Relaxed crystal structures

CsCo3InSn4 (P6/mmm), relaxed in r2SCAN+rVV10:
{"group": "P6/mmm", "cell": {"a": 5.213, "c": 9.792}, "sites": [["Cs", "1a", 0, 0, 0], ["Co", "3g", 0.5, 0, 0.5], ["In", "1b", 0, 0, 0.5], ["Sn", "4h", "1/3", "2/3", 0.2783]]}

CsNi9In2Sn5 (P-6m2), relaxed in r2SCAN+rVV10:
{"group": "P-6m2", "cell": {"a": 5.204, "c": 13.938}, "sites": [["Cs", "1e", "2/3", "1/3", 0], ["Ni", "3k", 0.8416, 0.1584, 0.5], ["Ni", "6n", 0.1638, 0.8362, 0.3481], ["In", "2i", "2/3", "1/3", 0.3449], ["Sn", "1d", "1/3", "2/3", 0.5], ["Sn", "2g", 0, 0, 0.1945], ["Sn", "2h", "1/3", "2/3", 0.196]]}

K2Ni9In2Sn5 (P-3m1), relaxed in r2SCAN+rVV10:
{"group": "P-3m1", "cell": {"a": 5.245, "c": 14.095}, "sites": [["K", "2d", "1/3", "2/3", 0.0683], ["Ni", "3f", 0.5, 0, 0.5], ["Ni", "6i", 0.8282, 0.1718, 0.3509], ["In", "2d", "1/3", "2/3", 0.3451], ["Sn", "1b", 0, 0, 0.5], ["Sn", "2c", 0, 0, 0.2036], ["Sn", "2d", "2/3", "1/3", 0.1976]]}

Rb2Ni9In2Sn5 (P-3m1), relaxed in r2SCAN+rVV10:
{"group": "P-3m1", "cell": {"a": 5.256, "c": 14.444}, "sites": [["Rb", "2d", "1/3", "2/3", 0.0684], ["Ni", "3f", 0.5, 0, 0.5], ["Ni", "6i", 0.8283, 0.1717, 0.3548], ["In", "2d", "1/3", "2/3", 0.3487], ["Sn", "1b", 0, 0, 0.5], ["Sn", "2c", 0, 0, 0.2112], ["Sn", "2d", "2/3", "1/3", 0.206]]}

K2Ta3Ru8In2Sn5 (P-4m2), relaxed in r2SCAN+rVV10:
{"group": "P-4m2", "cell": {"a": 4.441, "c": 22.894}, "sites": [["K", "2g", 0, 0.5, 0.0961], ["Ta", "1d", 0, 0, 0.5], ["Ta", "2f", 0.5, 0.5, 0.3573], ["Ru", "2g", 0, 0.5, 0.4319], ["Ru", "2g", 0, 0.5, 0.568], ["Ru", "2g", 0, 0.5, 0.2926], ["Ru", "2g", 0, 0.5, 0.7069], ["In", "2e", 0, 0, 0.3614], ["Sn", "1c", 0.5, 0.5, 0.5], ["Sn", "2e", 0, 0, 0.2177], ["Sn", "2f", 0.5, 0.5, 0.2143]]}

Na2Ta3Ru8In2Sn5 (P4/mmm), relaxed in r2SCAN+rVV10:
{"group": "P4/mmm", "cell": {"a": 4.442, "c": 18.052}, "sites": [["Na", "2e", 0, 0.5, 0.5], ["Ta", "1a", 0, 0, 0], ["Ta", "2h", 0.5, 0.5, 0.1806], ["Ru", "4i", 0, 0.5, 0.0863], ["Ru", "4i", 0, 0.5, 0.2631], ["In", "2g", 0, 0, 0.1758], ["Sn", "1c", 0.5, 0.5, 0], ["Sn", "2g", 0, 0, 0.3585], ["Sn", "2h", 0.5, 0.5, 0.3608]]}

K2Ta3Ru8In2Sn5 (P4/mmm), relaxed in r2SCAN+rVV10:
{"group": "P4/mmm", "cell": {"a": 4.461, "c": 18.556}, "sites": [["K", "2e", 0, 0.5, 0.5], ["Ta", "1a", 0, 0, 0], ["Ta", "2h", 0.5, 0.5, 0.1752], ["Ru", "4i", 0, 0.5, 0.0837], ["Ru", "4i", 0, 0.5, 0.2548], ["In", "2g", 0, 0, 0.1704], ["Sn", "1c", 0.5, 0.5, 0], ["Sn", "2g", 0, 0, 0.3476], ["Sn", "2h", 0.5, 0.5, 0.3498]]}

Rb2Ta3Ru8In2Sn5 (P4/mmm), relaxed in r2SCAN+rVV10:
{"group": "P4/mmm", "cell": {"a": 4.471, "c": 18.809}, "sites": [["Rb", "2e", 0, 0.5, 0.5], ["Ta", "1a", 0, 0, 0], ["Ta", "2h", 0.5, 0.5, 0.1725], ["Ru", "4i", 0, 0.5, 0.0824], ["Ru", "4i", 0, 0.5, 0.2509], ["In", "2g", 0, 0, 0.1678], ["Sn", "1c", 0.5, 0.5, 0], ["Sn", "2g", 0, 0, 0.3423], ["Sn", "2h", 0.5, 0.5, 0.3445]]}

CsBaTa3Ru8In2Sn5 (Pmm2), relaxed in r2SCAN+rVV10:
{"group": "Pmm2", "cell": {"a": 4.444, "b": 4.444, "c": 23.21}, "sites": [["Ba", "1b", 0, 0.5, 0.1084], ["Cs", "1c", 0.5, 0, 0.9128], ["Ta", "1a", 0, 0, 0.5001], ["Ta", "1d", 0.5, 0.5, 0.3601], ["Ta", "1d", 0.5, 0.5, 0.6408], ["Ru", "1b", 0, 0.5, 0.4321], ["Ru", "1c", 0.5, 0, 0.4326], ["Ru", "1b", 0, 0.5, 0.5664], ["Ru", "1c", 0.5, 0, 0.5667], ["Ru", "1b", 0, 0.5, 0.2937], ["Ru", "1c", 0.5, 0, 0.2954], ["Ru", "1b", 0, 0.5, 0.7035], ["Ru", "1c", 0.5, 0, 0.7042], ["In", "1a", 0, 0, 0.363], ["In", "1a", 0, 0, 0.6364], ["Sn", "1d", 0.5, 0.5, 0.4999], ["Sn", "1a", 0, 0, 0.2217], ["Sn", "1a", 0, 0, 0.7784], ["Sn", "1d", 0.5, 0.5, 0.2211], ["Sn", "1d", 0.5, 0.5, 0.7819]]}

CsBaTa3Ru8In2Sn5 (Pmm2), relaxed in r2SCAN:
{"group": "Pmm2", "cell": {"a": 4.461, "b": 4.459, "c": 23.485}, "sites": [["Ba", "1b", 0, 0.5, 0.1122], ["Cs", "1b", 0, 0.5, 0.9096], ["Ta", "1a", 0, 0, 0.5001], ["Ta", "1d", 0.5, 0.5, 0.3614], ["Ta", "1d", 0.5, 0.5, 0.6396], ["Ru", "1b", 0, 0.5, 0.4327], ["Ru", "1c", 0.5, 0, 0.4332], ["Ru", "1b", 0, 0.5, 0.5658], ["Ru", "1c", 0.5, 0, 0.566], ["Ru", "1b", 0, 0.5, 0.2957], ["Ru", "1c", 0.5, 0, 0.2974], ["Ru", "1b", 0, 0.5, 0.702], ["Ru", "1c", 0.5, 0, 0.7016], ["In", "1a", 0, 0, 0.3643], ["In", "1a", 0, 0, 0.6351], ["Sn", "1d", 0.5, 0.5, 0.4999], ["Sn", "1a", 0, 0, 0.2245], ["Sn", "1a", 0, 0, 0.7756], ["Sn", "1d", 0.5, 0.5, 0.2239], ["Sn", "1d", 0.5, 0.5, 0.7792]]}

CsBaTa3Ru8In2Sn5 (Pmmm), relaxed in r2SCAN+rVV10:
{"group": "Pmmm", "cell": {"a": 4.488, "b": 4.491, "c": 18.678}, "sites": [["Ba", "1g", 0, 0.5, 0.5], ["Cs", "1d", 0.5, 0, 0.5], ["Ta", "1a", 0, 0, 0], ["Ta", "2t", 0.5, 0.5, 0.1724], ["Ru", "2r", 0, 0.5, 0.0827], ["Ru", "2s", 0.5, 0, 0.0827], ["Ru", "2r", 0, 0.5, 0.2524], ["Ru", "2s", 0.5, 0, 0.2527], ["In", "2q", 0, 0, 0.1685], ["Sn", "1f", 0.5, 0.5, 0], ["Sn", "2q", 0, 0, 0.3434], ["Sn", "2t", 0.5, 0.5, 0.3441]]}

CsBaTa3Ru8In2Sn5 (P-4m2), relaxed in r2SCAN+rVV10:
{"group": "P-4m2", "cell": {"a": 4.444, "c": 46.645}, "sites": [["Ba", "2g", 0, 0.5, 0.0442], ["Cs", "2g", 0, 0.5, 0.4444], ["Ta", "2f", 0.5, 0.5, 0.17], ["Ta", "2e", 0, 0, 0.2397], ["Ta", "2f", 0.5, 0.5, 0.3097], ["Ru", "2g", 0, 0.5, 0.1371], ["Ru", "2g", 0, 0.5, 0.8621], ["Ru", "2g", 0, 0.5, 0.2059], ["Ru", "2g", 0, 0.5, 0.7939], ["Ru", "2g", 0, 0.5, 0.2728], ["Ru", "2g", 0, 0.5, 0.7271], ["Ru", "2g", 0, 0.5, 0.3412], ["Ru", "2g", 0, 0.5, 0.6591], ["In", "2e", 0, 0, 0.1715], ["In", "2e", 0, 0, 0.3075], ["Sn", "2e", 0, 0, 0.1011], ["Sn", "2f", 0.5, 0.5, 0.1007], ["Sn", "2f", 0.5, 0.5, 0.2396], ["Sn", "2e", 0, 0, 0.3781], ["Sn", "2f", 0.5, 0.5, 0.3798]]}

CsBaTa3Ru8In2Sn5 (Pmmm), relaxed in r2SCAN+rVV10:
{"group": "Pmmm", "cell": {"a": 4.443, "b": 4.44, "c": 46.533}, "sites": [["Cs", "1b", 0.5, 0, 0], ["Cs", "1g", 0, 0.5, 0.5], ["Ba", "2r", 0, 0.5, 0.0937], ["Ta", "2t", 0.5, 0.5, 0.2195], ["Ta", "2q", 0, 0, 0.2893], ["Ta", "2t", 0.5, 0.5, 0.3596], ["Ru", "2r", 0, 0.5, 0.1864], ["Ru", "2s", 0.5, 0, 0.1872], ["Ru", "2r", 0, 0.5, 0.2555], ["Ru", "2s", 0.5, 0, 0.2557], ["Ru", "2r", 0, 0.5, 0.3225], ["Ru", "2s", 0.5, 0, 0.3226], ["Ru", "2r", 0, 0.5, 0.391], ["Ru", "2s", 0.5, 0, 0.3908], ["In", "2q", 0, 0, 0.2209], ["In", "2q", 0, 0, 0.3573], ["Sn", "2q", 0, 0, 0.1504], ["Sn", "2t", 0.5, 0.5, 0.1501], ["Sn", "2t", 0.5, 0.5, 0.2893], ["Sn", "2q", 0, 0, 0.428], ["Sn", "2t", 0.5, 0.5, 0.4308]]}

CsBaTa3Ru8In2Sn5 (Pmm2), relaxed in r2SCAN+rVV10:
{"group": "Pmm2", "cell": {"a": 4.44, "b": 4.445, "c": 46.249}, "sites": [["Cs", "1a", 0, 0, -0.0006], ["Cs", "1d", 0.5, 0.5, 0.1038], ["Ba", "1a", 0, 0, 0.1938], ["Ba", "1a", 0, 0, 0.593], ["Ta", "1b", 0, 0.5, 0.3907], ["Ta", "1b", 0, 0.5, 0.7931], ["Ta", "1c", 0.5, 0, 0.321], ["Ta", "1c", 0.5, 0, 0.4607], ["Ta", "1c", 0.5, 0, 0.7226], ["Ta", "1c", 0.5, 0, 0.8637], ["Ru", "1a", 0, 0, 0.2888], ["Ru", "1a", 0, 0, 0.3568], ["Ru", "1a", 0, 0, 0.4253], ["Ru", "1a", 0, 0, 0.4936], ["Ru", "1a", 0, 0, 0.6901], ["Ru", "1a", 0, 0, 0.7593], ["Ru", "1a", 0, 0, 0.8267], ["Ru", "1a", 0, 0, 0.8957], ["Ru", "1d", 0.5, 0.5, 0.2895], ["Ru", "1d", 0.5, 0.5, 0.3569], ["Ru", "1d", 0.5, 0.5, 0.4251], ["Ru", "1d", 0.5, 0.5, 0.493], ["Ru", "1d", 0.5, 0.5, 0.6907], ["Ru", "1d", 0.5, 0.5, 0.7595], ["Ru", "1d", 0.5, 0.5, 0.8268], ["Ru", "1d", 0.5, 0.5, 0.8954], ["In", "1b", 0, 0.5, 0.2496], ["In", "1b", 0, 0.5, 0.7244], ["In", "1b", 0, 0.5, 0.8617], ["In", "1c", 0.5, 0, 0.3909], ["Sn", "1b", 0, 0.5, 0.3218], ["Sn", "1b", 0, 0.5, 0.4598], ["Sn", "1b", 0, 0.5, 0.5319], ["Sn", "1b", 0, 0.5, 0.6532], ["Sn", "1b", 0, 0.5, 0.9328], ["Sn", "1c", 0.5, 0, 0.2511], ["Sn", "1c", 0.5, 0, 0.5317], ["Sn", "1c", 0.5, 0, 0.6524], ["Sn", "1c", 0.5, 0, 0.7931], ["Sn", "1c", 0.5, 0, 0.9345]]}
